Relaxed surfaces of Cu2MnSn (Fm-3m)

Miller indices refer to the conventional cell with roughly a = 6.2 Å. A slab's termination, or an adsorbate's site, needn't be the most stable one. Unless it was free, the lattice is the bulk crystal's, which may come from another functional.

A (110) slab (8 Cu, 4 Mn and 4 Sn atoms, net moment 16.2 μB), relaxed in RPBE with the first 8 atoms held:
16
Lattice="4.4668 0 0 0 6.3171 0 0 0 20.9803" pbc="T T F"
Sn 2.233 0 9.373
Cu 0 1.579 9.373
Mn 2.233 3.159 9.373
Cu 0 4.738 9.373
Mn 0 0 11.607
Cu 2.233 1.579 11.607
Sn 0 3.159 11.607
Cu 2.233 4.738 11.607
Sn 0 3.159 6.959
Mn 0 0 7.175
Cu 2.233 1.52 7.165
Cu 2.233 4.797 7.165
Cu 0 1.638 13.815
Mn 2.233 3.159 13.805
Cu 0 4.679 13.815
Sn 2.233 0 14.021

A (110) slab (8 Cu, 4 Mn and 4 Sn atoms, net moment 16.2 μB), relaxed in RPBE with the first 8 atoms held:
16
Lattice="4.4668 0 0 0 6.3171 0 0 0 20.9803" pbc="T T F"
Sn 0 3.159 5.709
Mn 0 0 5.925
Cu 2.233 1.52 5.915
Cu 2.233 4.797 5.915
Sn 2.233 0 8.123
Cu 0 1.579 8.123
Mn 2.233 3.159 8.123
Cu 0 4.738 8.123
Mn 0 0 10.341
Sn 0 3.159 10.325
Cu 2.233 1.446 10.472
Cu 2.233 4.871 10.472
Cu 0 1.623 12.517
Mn 2.233 3.159 12.543
Cu 0 4.694 12.517
Sn 2.233 0 12.917

A (110) slab with O added as an adsorbate (16 Cu, 8 Mn, 1 O and 8 Sn atoms, net moment 32.8 μB), relaxed in RPBE with the first 16 atoms held:
33
Lattice="4.4668 6.3171 0 -4.4668 6.3171 0 0 0 20.9803" pbc="T T F"
Sn 0 3.159 5.709
Sn 0 9.476 5.709
Mn 0 0 5.925
Cu -2.233 4.797 5.915
Cu 2.233 4.797 5.915
Mn 0 6.317 5.925
Cu -2.233 7.837 5.915
Cu 2.233 7.837 5.915
Cu 0 1.579 8.123
Mn -2.233 3.159 8.123
Mn 2.233 3.159 8.123
Cu 0 4.738 8.123
Sn -2.233 6.317 8.123
Sn 2.233 6.317 8.123
Cu 0 7.896 8.123
Cu 0 11.055 8.123
Mn -0.002 6.354 10.202
Mn -0.002 12.597 10.202
Sn -0.002 3.159 10.256
Sn -0.001 9.476 10.385
Cu -2.208 4.882 10.654
Cu 2.204 4.882 10.653
Cu -2.263 7.752 10.653
Cu 2.259 7.752 10.654
Cu 0 1.302 12.355
Cu 0 5.015 12.355
Cu 0.002 7.754 12.43
Cu 0.002 11.197 12.43
Mn -1.917 3.159 12.794
Mn 1.916 3.159 12.794
Sn -2.233 6.318 13.135
Sn 2.234 6.316 13.135
O 0 3.159 13.417

A (110) slab (16 Cu, 8 Mn and 8 Sn atoms, net moment 32.7 μB), relaxed in RPBE with the first 16 atoms held:
32
Lattice="4.4668 6.3171 0 -4.4668 6.3171 0 0 0 20.9803" pbc="T T F"
Sn 0 3.159 5.709
Sn 0 9.476 5.709
Mn 0 0 5.925
Cu -2.233 4.797 5.915
Cu 2.233 4.797 5.915
Mn 0 6.317 5.925
Cu -2.233 7.837 5.915
Cu 2.233 7.837 5.915
Cu 0 1.579 8.123
Mn -2.233 3.159 8.123
Mn 2.233 3.159 8.123
Cu 0 4.738 8.123
Sn -2.233 6.317 8.123
Sn 2.233 6.317 8.123
Cu 0 7.896 8.123
Cu 0 11.055 8.123
Sn -0.005 3.159 10.327
Mn -0.007 6.318 10.329
Mn 4.46 6.316 10.329
Sn -0.006 9.476 10.324
Cu -2.242 4.876 10.473
Cu 2.224 4.876 10.474
Cu -2.242 7.758 10.474
Cu 2.225 7.759 10.473
Cu 0.029 1.612 12.516
Mn -2.209 3.159 12.541
Cu 0.029 4.705 12.516
Cu 0.028 7.936 12.516
Mn -2.211 9.476 12.541
Cu 0.028 11.016 12.516
Sn -2.207 6.317 12.923
Sn 2.26 6.317 12.923
